Relaxed surfaces of Fe13Ir3 (P4/mmm)

Miller indices refer to the conventional cell with roughly a = 5.8 Å, c = 5.8 Å. A slab's termination, or an adsorbate's site, needn't be the most stable one. Unless it was free, the lattice is the bulk crystal's, which may come from another functional.

A (110) slab with O added as an adsorbate (78 Fe, 18 Ir and 1 O atoms, net moment 239 μB), relaxed in r2SCAN with the first 48 atoms held:
97
Lattice="5.8258 8.2725 0 -5.8258 8.2725 0 0 0 24.6834" pbc="T T F"
Fe -1.444 2.084 5.872
Fe 1.444 2.084 5.872
Fe 0 4.136 5.937
Fe -1.444 6.188 5.872
Fe 1.444 6.188 5.872
Fe -1.444 10.357 5.872
Fe 1.444 10.357 5.872
Fe 0 12.409 5.937
Fe -1.444 14.461 5.872
Fe 1.444 14.461 5.872
Ir 0 0 5.967
Ir -2.913 4.136 5.955
Ir 2.913 4.136 5.955
Ir -2.913 8.273 5.985
Ir 0 8.273 5.967
Ir 2.913 8.273 5.985
Fe -1.444 4.136 7.941
Fe 1.444 4.136 7.941
Fe -1.444 12.409 7.941
Fe 1.444 12.409 7.941
Fe 0 2.088 7.96
Fe -2.913 6.214 7.97
Fe 0 6.185 7.96
Fe 2.913 6.214 7.97
Fe -4.395 8.273 7.986
Fe -1.43 8.273 7.986
Fe 1.43 8.273 7.986
Fe 4.395 8.273 7.986
Fe -2.913 10.331 7.97
Fe 2.913 10.331 7.97
Fe 0 10.36 7.96
Fe 0 14.457 7.96
Fe 0 0 10.046
Fe -1.439 2.045 10.046
Fe 1.439 2.045 10.046
Ir -2.913 4.136 10.046
Ir 0 4.136 10.046
Ir 2.913 4.136 10.046
Fe -4.386 6.227 10.046
Fe -1.439 6.227 10.046
Fe 1.439 6.227 10.046
Fe 4.386 6.227 10.046
Ir -2.913 8.273 10.046
Fe 0 8.273 10.046
Ir 2.913 8.273 10.046
Fe -1.439 10.318 10.046
Fe 1.439 10.318 10.046
Ir 0 12.409 10.046
Fe 0 2.062 12.107
Fe -1.438 4.133 12.135
Fe 1.438 4.133 12.135
Fe -2.909 6.201 12.111
Fe 0 6.2 12.105
Fe 2.909 6.201 12.111
Fe -4.385 8.27 12.089
Fe -1.442 8.269 12.085
Fe 1.442 8.269 12.085
Fe 4.385 8.27 12.089
Fe -2.914 10.339 12.107
Fe 0 10.336 12.099
Fe 2.914 10.339 12.107
Fe -1.443 12.407 12.128
Fe 1.443 12.407 12.128
Fe 0 14.48 12.101
Fe -1.443 2.085 14.166
Fe 1.443 2.085 14.166
Fe 0 4.135 14.195
Fe -1.43 6.171 14.18
Fe 1.43 6.171 14.18
Ir -2.904 8.269 14.196
Ir 0 8.264 14.169
Ir 2.904 8.269 14.196
Fe -1.439 10.357 14.158
Fe 1.439 10.357 14.158
Ir -2.913 12.401 14.195
Fe 0 12.407 14.163
Ir 2.913 12.401 14.195
Fe -1.439 14.451 14.156
Fe 1.439 14.451 14.156
Ir 0 16.541 14.193
Fe 0 10.378 16.127
Fe 0 2.054 16.162
Fe -1.419 4.082 16.239
Fe 1.419 4.082 16.239
Fe -2.926 6.164 16.16
Fe 2.926 6.164 16.16
Fe -2.899 10.338 16.205
Fe 2.899 10.338 16.205
Fe -1.404 12.402 16.221
Fe 1.404 12.402 16.221
Fe 0 14.468 16.179
Fe 0 6.112 16.299
Fe -1.482 8.242 16.318
Fe 1.482 8.242 16.318
Fe -4.347 8.267 16.282
Fe 4.347 8.267 16.282
O 0 7.722 17.373

A (110) slab with O added as an adsorbate (78 Fe, 18 Ir and 1 O atoms, net moment 238.8 μB), relaxed in r2SCAN with the first 48 atoms held:
97
Lattice="5.8258 8.2725 0 -5.8258 8.2725 0 0 0 24.6834" pbc="T T F"
Fe -1.444 2.084 5.872
Fe 1.444 2.084 5.872
Fe 0 4.136 5.937
Fe -1.444 6.188 5.872
Fe 1.444 6.188 5.872
Fe -1.444 10.357 5.872
Fe 1.444 10.357 5.872
Fe 0 12.409 5.937
Fe -1.444 14.461 5.872
Fe 1.444 14.461 5.872
Ir 0 0 5.967
Ir -2.913 4.136 5.955
Ir 2.913 4.136 5.955
Ir -2.913 8.273 5.985
Ir 0 8.273 5.967
Ir 2.913 8.273 5.985
Fe -1.444 4.136 7.941
Fe 1.444 4.136 7.941
Fe -1.444 12.409 7.941
Fe 1.444 12.409 7.941
Fe 0 2.088 7.96
Fe -2.913 6.214 7.97
Fe 0 6.185 7.96
Fe 2.913 6.214 7.97
Fe -4.395 8.273 7.986
Fe -1.43 8.273 7.986
Fe 1.43 8.273 7.986
Fe 4.395 8.273 7.986
Fe -2.913 10.331 7.97
Fe 2.913 10.331 7.97
Fe 0 10.36 7.96
Fe 0 14.457 7.96
Fe 0 0 10.046
Fe -1.439 2.045 10.046
Fe 1.439 2.045 10.046
Ir -2.913 4.136 10.046
Ir 0 4.136 10.046
Ir 2.913 4.136 10.046
Fe -4.386 6.227 10.046
Fe -1.439 6.227 10.046
Fe 1.439 6.227 10.046
Fe 4.386 6.227 10.046
Ir -2.913 8.273 10.046
Fe 0 8.273 10.046
Ir 2.913 8.273 10.046
Fe -1.439 10.318 10.046
Fe 1.439 10.318 10.046
Ir 0 12.409 10.046
Fe 0 2.069 12.108
Fe -1.442 4.135 12.135
Fe 1.442 4.135 12.135
Fe -2.915 6.201 12.113
Fe 0 6.204 12.101
Fe 2.915 6.201 12.113
Fe -4.383 8.273 12.081
Fe -1.434 8.273 12.078
Fe 1.434 8.273 12.078
Fe 4.383 8.273 12.081
Fe -2.915 10.344 12.113
Fe 0 10.341 12.101
Fe 2.915 10.344 12.113
Fe -1.442 12.41 12.135
Fe 1.442 12.41 12.135
Fe 0 14.476 12.108
Ir 0 0 14.153
Fe -1.436 2.085 14.186
Fe 1.436 2.085 14.186
Ir -2.913 4.136 14.207
Fe 0 4.121 14.183
Ir 2.913 4.136 14.207
Fe -1.434 6.174 14.162
Fe 1.434 6.174 14.162
Ir -2.898 8.273 14.174
Ir 0 8.273 14.186
Ir 2.898 8.273 14.174
Fe -1.434 10.371 14.162
Fe 1.434 10.371 14.162
Fe 0 12.424 14.183
Fe -1.436 14.46 14.186
Fe 1.436 14.46 14.186
Fe -1.381 4.116 16.233
Fe 1.381 4.116 16.233
Fe -2.886 6.176 16.188
Fe 0 6.19 16.173
Fe 2.886 6.176 16.188
Fe -2.886 10.369 16.188
Fe 0 10.355 16.173
Fe 2.886 10.369 16.188
Fe -1.381 12.429 16.233
Fe 1.381 12.429 16.233
Fe 0 2.012 16.264
Fe -4.262 8.273 16.272
Fe -1.464 8.273 16.279
Fe 1.464 8.273 16.279
Fe 4.262 8.273 16.272
Fe 0 14.533 16.264
O 0 0 17.288

A (110) slab with O added as an adsorbate (78 Fe, 18 Ir and 1 O atoms, net moment 239 μB), relaxed in r2SCAN with the first 48 atoms held:
97
Lattice="5.8258 8.2725 0 -5.8258 8.2725 0 0 0 24.6834" pbc="T T F"
Fe -1.444 2.084 5.872
Fe 1.444 2.084 5.872
Fe 0 4.136 5.937
Fe -1.444 6.188 5.872
Fe 1.444 6.188 5.872
Fe -1.444 10.357 5.872
Fe 1.444 10.357 5.872
Fe 0 12.409 5.937
Fe -1.444 14.461 5.872
Fe 1.444 14.461 5.872
Ir 0 0 5.967
Ir -2.913 4.136 5.955
Ir 2.913 4.136 5.955
Ir -2.913 8.273 5.985
Ir 0 8.273 5.967
Ir 2.913 8.273 5.985
Fe -1.444 4.136 7.941
Fe 1.444 4.136 7.941
Fe -1.444 12.409 7.941
Fe 1.444 12.409 7.941
Fe 0 2.088 7.96
Fe -2.913 6.214 7.97
Fe 0 6.185 7.96
Fe 2.913 6.214 7.97
Fe -4.395 8.273 7.986
Fe -1.43 8.273 7.986
Fe 1.43 8.273 7.986
Fe 4.395 8.273 7.986
Fe -2.913 10.331 7.97
Fe 2.913 10.331 7.97
Fe 0 10.36 7.96
Fe 0 14.457 7.96
Fe 0 0 10.046
Fe -1.439 2.045 10.046
Fe 1.439 2.045 10.046
Ir -2.913 4.136 10.046
Ir 0 4.136 10.046
Ir 2.913 4.136 10.046
Fe -4.386 6.227 10.046
Fe -1.439 6.227 10.046
Fe 1.439 6.227 10.046
Fe 4.386 6.227 10.046
Ir -2.913 8.273 10.046
Fe 0 8.273 10.046
Ir 2.913 8.273 10.046
Fe -1.439 10.318 10.046
Fe 1.439 10.318 10.046
Ir 0 12.409 10.046
Fe -0.001 2.066 12.101
Fe -1.445 4.134 12.137
Fe 1.439 4.135 12.127
Fe -2.913 6.198 12.108
Fe -0.004 6.204 12.103
Fe 2.913 6.204 12.101
Fe -4.394 8.27 12.083
Fe -1.432 8.27 12.083
Fe 1.435 8.271 12.087
Fe 4.391 8.271 12.087
Fe -2.913 10.339 12.102
Fe 0.001 10.338 12.101
Fe 2.913 10.341 12.114
Fe -1.439 12.407 12.127
Fe 1.445 12.407 12.137
Fe 0.004 14.477 12.103
Fe -1.434 2.086 14.167
Fe 1.443 2.085 14.154
Fe 0.003 4.13 14.178
Ir 2.913 4.137 14.18
Fe -1.445 6.172 14.173
Fe 1.44 6.18 14.153
Ir -5.816 8.269 14.201
Ir -2.913 8.262 14.161
Ir -0.01 8.269 14.201
Ir 2.913 8.27 14.185
Fe -1.443 10.357 14.154
Fe 1.434 10.359 14.167
Fe -0.003 12.402 14.178
Ir 2.913 12.406 14.218
Fe 1.445 14.445 14.173
Fe -1.44 14.452 14.153
Fe 0.016 6.165 16.142
Fe -2.913 10.371 16.125
Fe -0.016 14.437 16.142
Fe 0.028 2.05 16.189
Fe -1.389 4.076 16.243
Fe 1.423 4.125 16.225
Fe 2.913 6.189 16.186
Fe -0.028 10.322 16.189
Fe 2.913 10.332 16.169
Fe 1.389 12.349 16.243
Fe -1.423 12.398 16.225
Fe -2.913 6.067 16.305
Fe -4.365 8.241 16.325
Fe -1.461 8.241 16.325
Fe 1.46 8.268 16.28
Fe 4.366 8.268 16.28
O -2.913 7.623 17.391

A (110) slab (78 Fe and 18 Ir atoms, net moment 238.6 μB), relaxed in r2SCAN with the first 48 atoms held:
96
Lattice="5.8258 8.2725 0 -5.8258 8.2725 0 0 0 24.6834" pbc="T T F"
Fe -1.444 2.084 5.872
Fe 1.444 2.084 5.872
Fe 0 4.136 5.937
Fe -1.444 6.188 5.872
Fe 1.444 6.188 5.872
Fe -1.444 10.357 5.872
Fe 1.444 10.357 5.872
Fe 0 12.409 5.937
Fe -1.444 14.461 5.872
Fe 1.444 14.461 5.872
Ir 0 0 5.967
Ir -2.913 4.136 5.955
Ir 2.913 4.136 5.955
Ir -2.913 8.273 5.985
Ir 0 8.273 5.967
Ir 2.913 8.273 5.985
Fe -1.444 4.136 7.941
Fe 1.444 4.136 7.941
Fe -1.444 12.409 7.941
Fe 1.444 12.409 7.941
Fe 0 2.088 7.96
Fe -2.913 6.214 7.97
Fe 0 6.185 7.96
Fe 2.913 6.214 7.97
Fe -4.395 8.273 7.986
Fe -1.43 8.273 7.986
Fe 1.43 8.273 7.986
Fe 4.395 8.273 7.986
Fe -2.913 10.331 7.97
Fe 2.913 10.331 7.97
Fe 0 10.36 7.96
Fe 0 14.457 7.96
Fe 0 0 10.046
Fe -1.439 2.045 10.046
Fe 1.439 2.045 10.046
Ir -2.913 4.136 10.046
Ir 0 4.136 10.046
Ir 2.913 4.136 10.046
Fe -4.386 6.227 10.046
Fe -1.439 6.227 10.046
Fe 1.439 6.227 10.046
Fe 4.386 6.227 10.046
Ir -2.913 8.273 10.046
Fe 0 8.273 10.046
Ir 2.913 8.273 10.046
Fe -1.439 10.318 10.046
Fe 1.439 10.318 10.046
Ir 0 12.409 10.046
Fe 0 2.061 12.103
Fe -1.441 4.131 12.132
Fe 1.441 4.131 12.132
Fe -2.912 6.199 12.11
Fe 0 6.202 12.104
Fe 2.912 6.199 12.11
Fe -4.389 8.268 12.084
Fe -1.438 8.268 12.084
Fe 1.438 8.268 12.084
Fe 4.389 8.268 12.084
Fe -2.913 10.337 12.108
Fe 0 10.334 12.103
Fe 2.913 10.337 12.108
Fe -1.441 12.404 12.132
Fe 1.441 12.404 12.132
Fe 0 14.474 12.103
Fe -1.44 2.082 14.167
Fe 1.44 2.082 14.167
Fe 0 4.125 14.177
Fe -1.439 6.171 14.168
Fe 1.439 6.171 14.168
Ir -2.912 8.264 14.186
Ir 0 8.264 14.189
Ir 2.912 8.264 14.186
Fe -1.44 10.356 14.166
Fe 1.44 10.356 14.166
Ir -2.912 12.4 14.2
Fe 0 12.399 14.177
Ir 2.912 12.4 14.2
Fe -1.439 14.444 14.167
Fe 1.439 14.444 14.167
Ir 0 16.536 14.19
Fe 0 2.061 16.17
Fe -1.407 4.121 16.234
Fe 1.407 4.121 16.234
Fe -2.913 6.18 16.185
Fe 0 6.184 16.177
Fe 2.913 6.18 16.185
Fe -2.91 10.341 16.191
Fe 0 10.335 16.17
Fe 2.91 10.341 16.191
Fe -1.406 12.397 16.236
Fe 1.406 12.397 16.236
Fe 0 14.459 16.177
Fe -4.353 8.259 16.281
Fe -1.471 8.258 16.28
Fe 1.471 8.258 16.28
Fe 4.353 8.259 16.281
